Relaxed structures: P4/nmm CaHBr(001) on I-42d CuInS2(110)

6 cells of CaHBr(001) on 2 of CuInS2(110), with [100] along [1-10]; the film is strained by +1.2% and −3.6% in the plane and +1.6% along its normal. The learned potential PET-MAD placed the film on the substrate, for up to three pairs of terminations. DFT then relaxed up to 6 Å on each side of the interface, with the rest of the substrate held and the rest of the film rigid, and the same atoms of each slab alone.

The interface (36 Br, 36 Ca, 24 Cu, 36 H, 24 In and 48 S atoms), relaxed in r2SCAN+rVV10:
204
Lattice="4.4591 6.3681 0 -9.0945 6.3681 0 0 0 60.48" pbc="T T F"
S 1.046 3.769 7.432
S -1.272 10.137 7.432
S -1.075 0.843 7.556
S -3.393 7.211 7.556
Cu -0.854 2.984 8.232
In -5.427 5.997 8.164
In 1.35 5.997 8.164
Cu -3.172 9.352 8.232
Cu -4.719 3.312 9.414
Cu 2.058 3.312 9.414
S -2.435 3.916 9.501
S -4.753 10.284 9.501
In -9.027 6.399 9.581
In -2.251 6.399 9.581
S -6.765 7.344 9.721
S 0.012 7.344 9.721
S -5.639 4.064 11.406
S 1.138 4.064 11.406
In -1.183 3.179 11.516
Cu -5.688 6.367 11.516
Cu 1.089 6.367 11.516
In -3.501 9.547 11.516
S -3.504 7.072 11.641
S 3.273 7.072 11.641
S -6.908 7.072 13.352
S -0.131 7.072 13.352
Cu 0 0 13.465
In -4.547 3.184 13.465
In 2.229 3.184 13.465
Cu -2.318 6.368 13.465
S -2.231 4.072 13.578
S -4.549 10.441 13.578
S -1.072 0.888 15.296
S -3.39 7.256 15.296
Cu -1.159 3.184 15.409
In -5.706 6.368 15.409
In 1.071 6.368 15.409
Cu -3.477 9.552 15.409
S 1.028 3.888 15.521
S -1.29 10.256 15.521
S -2.36 3.888 17.239
S -4.678 10.256 17.239
In 0 0 17.352
Cu -4.547 3.184 17.352
Cu 2.23 3.184 17.352
In -2.318 6.368 17.352
S -6.778 7.256 17.465
S -0.001 7.257 17.465
S -5.619 4.072 19.183
S 1.157 4.073 19.183
In -1.159 3.184 19.296
Cu -5.706 6.368 19.296
Cu 1.071 6.368 19.296
In -3.477 9.552 19.296
S -3.519 7.072 19.409
S 3.257 7.072 19.409
S -6.908 7.072 21.126
S -0.131 7.072 21.126
Cu 0 0 21.239
In -4.547 3.184 21.239
In 2.23 3.184 21.239
Cu -2.318 6.368 21.239
S -2.231 4.072 21.352
S -4.549 10.441 21.352
S -1.072 0.888 23.07
S -3.39 7.256 23.07
Cu -1.159 3.184 23.183
In -5.706 6.368 23.183
In 1.071 6.368 23.183
Cu -3.477 9.552 23.183
S 1.028 3.888 23.296
S -1.29 10.256 23.296
S -2.393 3.904 24.976
S -4.645 10.221 25.025
In -2.357 6.379 25.144
Cu -6.829 9.518 25.096
In -4.618 12.697 25.096
Cu -4.585 3.224 25.178
S -0.044 7.285 25.216
S -6.766 7.226 25.265
S 1.176 4.136 26.864
In -1.087 3.188 26.964
S -5.622 4.119 27.034
Cu 0.945 6.434 27.116
S 3.169 7.091 27.064
In -3.463 9.564 27.132
S -3.593 7.077 27.205
Cu -5.838 6.435 27.273
Cu -1.997 6.143 28.433
Cu -8.878 6.243 28.447
In 0.223 9.153 28.589
In -6.755 9.351 28.698
S -2.15 3.981 29.037
S -0.026 6.851 29.105
S -6.965 7.03 29.149
S -4.633 10.489 29.104
Br 1.226 3.83 31.546
Br 3.426 7.023 31.658
Br -4.796 8.054 31.836
Br 0.348 9.198 31.834
Br -1.881 5.975 31.906
Br -2.569 11.209 31.86
Ca 0.806 6.492 33.034
Ca -7.476 7.528 33.026
Ca -1.428 3.297 33.061
Ca -5.237 10.73 33.059
Ca -4.464 5.439 33.224
Ca -2.239 8.609 33.223
H 0.105 2.243 34.341
H -0.274 4.87 34.344
H 2.315 5.418 34.344
H -6.395 9.153 34.346
H -2.919 4.333 34.438
H -6.004 6.511 34.438
H -0.673 7.534 34.426
H 1.925 8.072 34.355
H -3.771 9.689 34.448
H -4.153 12.333 34.364
H -3.348 7.021 34.475
H -1.107 10.196 34.466
Ca 1.211 3.829 35.684
Ca -1.806 5.942 35.7
Ca 3.437 7.016 35.668
Ca -4.877 8.091 35.718
Ca 0.418 9.128 35.728
Ca -2.641 11.273 35.716
Br -1.424 3.301 37.032
Br -4.455 5.424 37.032
Br 0.806 6.485 37.032
Br -7.487 7.547 37.032
Br -2.226 8.608 37.032
Br -5.257 10.731 37.032
Br 1.212 3.831 39.742
Br -1.819 5.954 39.742
Br 3.442 7.015 39.742
Br -4.851 8.076 39.742
Br 0.41 9.138 39.742
Br -2.621 11.26 39.742
Ca -1.419 3.3 41.082
Ca -4.451 5.422 41.082
Ca 0.81 6.484 41.082
Ca -7.482 7.545 41.082
Ca -2.221 8.606 41.082
Ca -5.253 10.729 41.082
H 0.096 2.235 42.401
H -2.935 4.358 42.401
H -0.308 4.894 42.383
H 2.326 5.419 42.401
H -5.967 6.48 42.401
H -3.34 7.017 42.383
H -0.706 7.542 42.401
H 1.921 8.078 42.383
H -6.371 9.139 42.383
H -3.737 9.664 42.401
H -1.11 10.201 42.383
H -4.142 12.323 42.383
Ca 1.207 3.832 43.702
Ca -1.825 5.954 43.702
Ca 3.436 7.016 43.702
Ca -4.856 8.077 43.702
Ca 0.405 9.139 43.702
Ca -2.627 11.261 43.702
Br -1.424 3.301 45.041
Br -4.455 5.424 45.041
Br 0.806 6.485 45.041
Br -7.487 7.547 45.041
Br -2.226 8.608 45.041
Br -5.257 10.731 45.041
Br 1.212 3.831 47.751
Br -1.819 5.954 47.751
Br 3.442 7.015 47.751
Br -4.851 8.076 47.751
Br 0.41 9.138 47.751
Br -2.621 11.26 47.751
Ca -1.425 3.301 49.075
Ca -4.456 5.423 49.075
Ca 0.805 6.485 49.075
Ca -7.488 7.546 49.075
Ca -2.227 8.607 49.075
Ca -5.258 10.73 49.075
H 0.092 2.239 50.392
H -2.94 4.361 50.392
H -0.306 4.895 50.377
H 2.321 5.423 50.392
H -5.971 6.484 50.392
H -3.338 7.018 50.377
H -0.71 7.545 50.392
H 1.923 8.079 50.377
H -6.369 9.141 50.377
H -3.742 9.668 50.392
H -1.108 10.202 50.377
H -4.14 12.325 50.377
Ca 1.209 3.836 51.685
Ca -1.823 5.958 51.685
Ca 3.438 7.02 51.685
Ca -4.854 8.081 51.685
Ca 0.407 9.142 51.685
Ca -2.625 11.265 51.685
Br -1.422 3.307 53.06
Br -4.453 5.429 53.06
Br 0.808 6.491 53.06
Br -7.485 7.552 53.06
Br -2.224 8.613 53.06
Br -5.255 10.736 53.06

The strained slab of P4/nmm CaHBr(001) alone (36 Br, 36 Ca and 36 H atoms), relaxed in r2SCAN+rVV10:
108
Lattice="4.4591 6.3681 0 -9.0945 6.3681 0 0 0 34.56" pbc="T T F"
Br 1.205 3.833 6.612
Br -1.827 5.957 6.612
Br 3.434 7.018 6.612
Br -4.859 8.08 6.611
Br 0.402 9.141 6.612
Br -2.629 11.263 6.612
Ca -1.426 3.303 7.984
Ca -4.458 5.425 7.984
Ca 0.803 6.487 7.985
Ca -7.489 7.548 7.983
Ca -2.227 8.61 7.984
Ca -5.26 10.732 7.983
H 0.09 2.238 9.293
H -2.942 4.362 9.293
H -0.311 4.891 9.278
H 2.321 5.422 9.293
H -5.972 6.484 9.293
H -3.343 7.015 9.279
H -0.711 7.546 9.294
H 1.918 8.075 9.278
H -6.374 9.137 9.279
H -3.743 9.668 9.293
H -1.113 10.197 9.279
H -4.144 12.319 9.279
Ca 1.206 3.831 10.596
Ca -1.826 5.954 10.593
Ca 3.436 7.015 10.591
Ca -4.858 8.077 10.593
Ca 0.404 9.137 10.596
Ca -2.627 11.259 10.593
Br -1.423 3.298 11.921
Br -4.454 5.421 11.921
Br 0.807 6.482 11.921
Br -7.486 7.543 11.921
Br -2.225 8.605 11.921
Br -5.256 10.727 11.921
Br 1.213 3.827 14.631
Br -1.818 5.95 14.631
Br 3.443 7.011 14.631
Br -4.85 8.073 14.631
Br 0.411 9.134 14.631
Br -2.62 11.257 14.631
Ca -1.418 3.296 15.97
Ca -4.45 5.419 15.97
Ca 0.811 6.48 15.97
Ca -7.481 7.542 15.97
Ca -2.22 8.603 15.97
Ca -5.252 10.726 15.97
H 0.097 2.232 17.29
H -2.934 4.354 17.29
H -0.307 4.89 17.272
H 2.327 5.415 17.29
H -5.966 6.477 17.29
H -3.339 7.013 17.272
H -0.705 7.538 17.29
H 1.923 8.075 17.272
H -6.37 9.136 17.272
H -3.736 9.661 17.29
H -1.109 10.197 17.272
H -4.141 12.32 17.272
Ca 1.208 3.828 18.59
Ca -1.824 5.951 18.59
Ca 3.438 7.012 18.59
Ca -4.855 8.074 18.59
Ca 0.406 9.135 18.59
Ca -2.625 11.258 18.59
Br -1.423 3.298 19.93
Br -4.454 5.421 19.93
Br 0.807 6.482 19.93
Br -7.486 7.543 19.93
Br -2.225 8.605 19.93
Br -5.256 10.727 19.93
Br 1.213 3.827 22.64
Br -1.818 5.95 22.64
Br 3.443 7.011 22.64
Br -4.85 8.073 22.64
Br 0.411 9.134 22.64
Br -2.62 11.257 22.64
Ca -1.424 3.297 23.964
Ca -4.455 5.42 23.964
Ca 0.806 6.481 23.964
Ca -7.487 7.543 23.964
Ca -2.226 8.604 23.964
Ca -5.257 10.727 23.964
H 0.093 2.235 25.281
H -2.939 4.358 25.281
H -0.305 4.892 25.266
H 2.322 5.419 25.281
H -5.97 6.481 25.281
H -3.337 7.015 25.266
H -0.709 7.542 25.281
H 1.925 8.076 25.266
H -6.368 9.137 25.266
H -3.741 9.665 25.281
H -1.107 10.199 25.266
H -4.138 12.321 25.266
Ca 1.21 3.832 26.573
Ca -1.822 5.955 26.573
Ca 3.439 7.016 26.573
Ca -4.853 8.078 26.573
Ca 0.408 9.139 26.573
Ca -2.624 11.262 26.573
Br -1.421 3.303 27.949
Br -4.452 5.426 27.949
Br 0.809 6.487 27.949
Br -7.483 7.549 27.949
Br -2.222 8.61 27.949
Br -5.254 10.733 27.949
